Relaxed crystal structures

NbSi2 (P6222), relaxed in LDA:
{"group": "P6_222", "cell": {"a": 4.745, "c": 6.534}, "sites": [["Nb", "3c", 0.5, 0, 0], ["Si", "6i", 0.1595, 0.319, 0]]}
